Relaxed crystal structures

Zr3Ir (I-42m), relaxed in PBE:
{"group": "I-42m", "cell": {"a": 10.801, "c": 5.717}, "sites": [["Zr", "8f", 0.3545, 0, 0], ["Zr", "8i", 0.0958, 0.0958, 0.2374], ["Zr", "8i", 0.2057, 0.2057, 0.7477], ["Ir", "8g", 0.2921, 0, 0.5]]}

Zr2WB3 (Cmcm), relaxed in PBE:
{"group": "Cmcm", "cell": {"a": 3.366, "b": 9.184, "c": 9.562}, "sites": [["W", "4c", 0, 0.1344, 0.25], ["Zr", "8f", 0, 0.1477, 0.5857], ["B", "4c", 0, 0.4566, 0.25], ["B", "8f", 0, 0.4434, 0.5867]]}
